Relaxed structures: C2/c ZnSiO3(110) on P63/mmc MoTe2(0001)

2 cells of ZnSiO3(110) on 6 of MoTe2(0001), with [1-12] along [11-20]; the film is strained by +0.7% and −4.4% in the plane and +1.6% along its normal. The learned potential PET-MAD placed the film on the substrate, for up to three pairs of terminations. DFT then relaxed up to 6 Å on each side of the interface, with the rest of the substrate held and the rest of the film rigid, and the same atoms of each slab alone.

The interface (24 Mo, 72 O, 24 Si, 48 Te and 24 Zn atoms), relaxed in r2SCAN+rVV10:
192
Lattice="-7.0916 0 0 1.7729 -9.2123 0 0 0 60.48" pbc="T T F"
Te -3.551 -8.189 6.924
Te -0.005 -8.189 6.924
Te -5.324 -5.118 6.924
Te -1.778 -5.118 6.924
Te -3.551 -2.047 6.924
Te -0.005 -2.047 6.924
Mo -5.326 -7.164 8.713
Mo -1.78 -7.164 8.713
Mo -3.553 -4.094 8.713
Mo -0.007 -4.094 8.713
Mo -5.326 -1.023 8.713
Mo -1.78 -1.023 8.713
Te -3.552 -8.189 10.507
Te -0.006 -8.189 10.507
Te -5.325 -5.118 10.507
Te -1.779 -5.118 10.507
Te -3.552 -2.047 10.507
Te -0.006 -2.047 10.507
Te -5.319 -7.165 13.985
Te -1.773 -7.165 13.985
Te -3.546 -4.094 13.985
Te 0 -4.094 13.985
Te -5.319 -1.024 13.985
Te -1.773 -1.024 13.985
Mo -3.546 -8.189 15.78
Mo 0 -8.189 15.78
Mo -5.319 -5.118 15.78
Mo -1.773 -5.118 15.78
Mo -3.546 -2.047 15.78
Mo 0 -2.047 15.78
Te -5.319 -7.165 17.576
Te -1.773 -7.165 17.576
Te -3.546 -4.094 17.576
Te 0 -4.094 17.576
Te -5.319 -1.024 17.576
Te -1.773 -1.024 17.576
Te -3.546 -8.189 21.105
Te 0 -8.189 21.105
Te -5.319 -5.118 21.105
Te -1.773 -5.118 21.105
Te -3.546 -2.047 21.105
Te 0 -2.047 21.105
Mo -5.319 -7.165 22.9
Mo -1.773 -7.165 22.9
Mo -3.546 -4.094 22.9
Mo 0 -4.094 22.9
Mo -5.319 -1.024 22.9
Mo -1.773 -1.024 22.9
Te -3.546 -8.189 24.695
Te 0 -8.189 24.695
Te -5.319 -5.118 24.695
Te -1.773 -5.118 24.695
Te -3.546 -2.047 24.695
Te 0 -2.047 24.695
Te -5.355 -7.164 28.207
Te -1.804 -7.162 28.222
Te -3.58 -4.083 28.176
Te -0.044 -4.064 28.188
Te -5.36 -0.999 28.216
Te -1.787 -0.998 28.204
Mo -3.588 -8.165 30.022
Mo -0.026 -8.179 30.022
Mo -5.37 -5.1 29.966
Mo -1.805 -5.094 29.985
Mo -3.565 -2.031 29.967
Mo -0.038 -2.038 30.015
Te -3.598 -4.077 31.731
Te -5.354 -7.117 31.802
Te -1.807 -7.125 31.79
Te -0.033 -4.095 31.797
Te -5.317 -1.032 31.775
Te -1.818 -1.023 31.808
O -2.317 -4.64 34.411
O -6.799 -0.033 34.359
O -0.318 -7.869 34.781
O -4.737 -3.272 34.786
Zn -1.304 -6.156 34.897
Zn -5.725 -1.524 34.867
Si 1.05 -8.55 35.352
Si -3.37 -3.952 35.373
O -2.698 -7.221 35.797
O -0.036 -2.59 35.776
Zn -1.624 -8.808 36.002
Zn -6.067 -4.188 35.974
O -5.327 -7.449 36.328
O -2.668 -2.836 36.34
O -4.116 -5.097 36.384
O -1.466 -0.483 36.373
O -0.39 -5.353 36.566
O -4.84 -0.752 36.558
Si -3.921 -6.719 36.688
Si -1.257 -2.104 36.681
O -0.53 -7.485 38.12
Si -0.321 -5.852 38.098
O -4.965 -2.882 38.118
Si -4.764 -1.248 38.091
O -1.009 -2.408 38.248
O -3.678 -7.021 38.256
O -5.929 -5.365 38.612
O -3.278 -0.75 38.595
Zn -4.964 -8.09 39.146
Zn -2.297 -3.481 39.139
O -1.351 -5.247 39.192
O -5.786 -0.642 39.192
Si -0.811 -8.642 39.258
Si -5.239 -4.036 39.26
O 0.622 -9.04 39.849
O -3.803 -4.428 39.849
Zn -2.92 -6.245 39.989
Zn -0.261 -1.638 39.989
O -1.786 -8.031 40.399
O -6.218 -3.425 40.399
O -4.3 -7.383 40.948
O -1.64 -2.777 40.948
Zn -3.168 -9.17 41.357
Zn -0.508 -4.564 41.357
O 0.398 -6.366 41.534
O -4.034 -1.76 41.534
O -2.091 -5.589 42.045
O -6.523 -0.983 42.045
Si -5.272 -6.819 42.12
Si -2.613 -2.213 42.12
Zn -1.12 -7.327 42.197
Zn -5.553 -2.721 42.197
O -4.561 -5.541 42.837
O -1.901 -0.935 42.837
O -2.432 -8.338 43.152
O 1.52 -8.017 43.194
Si -3.052 -5.04 43.227
O 0.228 -3.732 43.152
O -2.913 -3.411 43.194
Si -0.393 -0.434 43.227
Si -2.132 -8.867 44.645
Si 0.528 -4.261 44.645
O 0.39 -5.89 44.679
O -2.753 -5.57 44.721
O -4.042 -1.284 44.679
O -0.094 -0.964 44.721
O -0.623 -8.365 45.034
O -5.056 -3.759 45.034
Zn -4.063 -6.582 45.676
Zn -1.403 -1.976 45.676
O -3.091 -8.319 45.829
Si 0.089 -7.088 45.753
O -0.432 -3.713 45.829
Si -4.343 -2.482 45.753
O -5.581 -7.543 46.338
O -2.922 -2.937 46.338
Zn -2.019 -4.739 46.515
Zn -6.451 -0.133 46.515
O -0.884 -6.526 46.925
O -5.316 -1.92 46.925
O -3.398 -5.877 47.473
O -0.739 -1.271 47.473
Zn -2.266 -7.664 47.882
Zn 0.393 -3.058 47.882
O -5.792 -4.861 48.059
O -3.133 -0.255 48.059
Si -4.357 -5.263 48.626
Si -1.697 -0.657 48.626
O -3.827 -8.661 48.672
Zn -0.214 -5.819 48.74
O -1.168 -4.055 48.672
Zn -4.646 -1.213 48.74
O 0.768 -8.544 49.27
O -3.664 -3.938 49.27
O -1.48 -6.906 49.627
O -5.912 -2.3 49.627
Si -4.84 -8.054 49.778
O -4.623 -6.422 49.763
Si -2.181 -3.448 49.778
O -1.963 -1.815 49.763
Si -1.248 -7.17 51.208
Si -5.68 -2.564 51.208
O -4.782 -8.555 51.305
O -2.122 -3.949 51.305
O -1.027 -8.785 51.561
O 0.136 -6.401 51.568
O -5.459 -4.179 51.561
O -4.297 -1.794 51.568
Zn -3.578 -5.098 51.877
Zn -0.919 -0.492 51.877
O -2.497 -6.675 52.064
O 0.162 -2.069 52.064
Si 0.86 -5.328 52.58
Si -3.572 -0.722 52.58
Zn -3.872 -7.773 52.942
Zn -1.212 -3.167 52.942
O -4.874 -6.052 53.125
O -2.215 -1.446 53.125
O -0.163 -4.613 53.546
O -4.595 -0.007 53.546

The strained slab of C2/c ZnSiO3(110) alone (72 O, 24 Si and 24 Zn atoms), relaxed in r2SCAN+rVV10:
120
Lattice="-7.0916 0 0 1.7729 -9.2123 0 0 0 33.6" pbc="T T F"
O -2.343 -4.703 7.186
O -6.775 -0.097 7.186
O -0.294 -7.859 7.607
O -4.726 -3.253 7.607
Zn -1.294 -6.149 7.79
Zn -5.726 -1.542 7.79
Si 1.065 -8.586 8.148
Si -3.367 -3.979 8.148
O -2.666 -7.233 8.689
O -0.006 -2.627 8.689
Zn -1.582 -8.807 8.879
Zn -6.015 -4.201 8.878
O -5.304 -7.512 9.159
O -4.142 -5.125 9.175
O -2.645 -2.906 9.159
O -1.483 -0.518 9.175
O -0.38 -5.36 9.432
O -4.813 -0.754 9.433
Si -3.927 -6.74 9.531
Si -1.267 -2.134 9.531
O -0.519 -7.489 10.992
Si -0.324 -5.853 10.964
O -4.951 -2.883 10.992
Si -4.757 -1.247 10.964
O -3.706 -6.999 11.112
O -1.046 -2.393 11.112
O -5.934 -5.356 11.475
O -3.275 -0.75 11.475
Zn -4.969 -8.09 12.004
Zn -2.309 -3.484 12.004
Si -0.809 -8.641 12.132
O -1.358 -5.25 12.055
Si -5.242 -4.035 12.132
O -5.791 -0.644 12.055
O 0.622 -9.036 12.73
O -3.811 -4.429 12.73
Zn -2.93 -6.242 12.853
Zn -0.271 -1.636 12.853
O -1.795 -8.029 13.263
O -6.228 -3.423 13.263
O -4.309 -7.381 13.811
O -1.65 -2.775 13.811
Zn -3.178 -9.167 14.22
Zn -0.518 -4.561 14.22
O 0.388 -6.364 14.397
O -4.044 -1.758 14.397
O -2.101 -5.587 14.909
O -6.533 -0.981 14.909
Si -5.282 -6.816 14.983
Si -2.623 -2.21 14.983
Zn -1.13 -7.325 15.061
Zn -5.562 -2.719 15.061
O -4.571 -5.539 15.7
O -1.911 -0.933 15.7
O -2.442 -8.336 16.015
O 0.218 -3.73 16.015
O 1.51 -8.015 16.058
Si -3.062 -5.038 16.091
O -2.922 -3.409 16.058
Si -0.402 -0.432 16.091
Si -2.142 -8.865 17.509
O 0.38 -5.887 17.542
Si 0.518 -4.259 17.509
O -4.052 -1.281 17.542
O -2.763 -5.568 17.585
O -0.104 -0.962 17.585
O -0.633 -8.363 17.898
O -5.065 -3.756 17.898
Zn -4.073 -6.58 18.54
Zn -1.413 -1.974 18.54
Si 0.079 -7.086 18.616
Si -4.353 -2.48 18.616
O -3.101 -8.317 18.693
O -0.441 -3.71 18.693
O -5.591 -7.54 19.202
O -2.932 -2.934 19.202
Zn -2.029 -4.737 19.378
Zn -6.461 -0.131 19.378
O -0.894 -6.524 19.788
O -5.326 -1.918 19.788
O -3.408 -5.875 20.337
O -0.749 -1.269 20.337
Zn -2.276 -7.662 20.746
Zn 0.383 -3.056 20.746
O -5.802 -4.859 20.923
O -3.143 -0.252 20.923
O -3.837 -8.659 21.535
Si -4.367 -5.261 21.489
O -1.178 -4.053 21.535
Si -1.707 -0.655 21.489
Zn -0.224 -5.816 21.604
Zn -4.656 -1.21 21.604
O 0.758 -8.542 22.134
O -3.674 -3.936 22.134
O -1.49 -6.904 22.491
O -5.922 -2.298 22.491
Si -4.85 -8.052 22.642
O -4.633 -6.419 22.627
Si -2.191 -3.446 22.642
O -1.973 -1.813 22.627
Si -1.257 -7.168 24.071
Si -5.69 -2.562 24.071
O -4.791 -8.553 24.169
O -2.132 -3.947 24.169
O -1.037 -8.783 24.424
O 0.126 -6.398 24.432
O -5.469 -4.177 24.424
O -4.307 -1.792 24.432
Zn -3.588 -5.096 24.741
Zn -0.929 -0.49 24.741
O -2.507 -6.673 24.927
O 0.152 -2.067 24.927
Si 0.85 -5.326 25.444
Si -3.582 -0.72 25.444
Zn -3.882 -7.771 25.806
Zn -1.222 -3.165 25.806
O -4.884 -6.05 25.988
O -2.225 -1.444 25.988
O -0.173 -4.611 26.41
O -4.605 -0.004 26.41
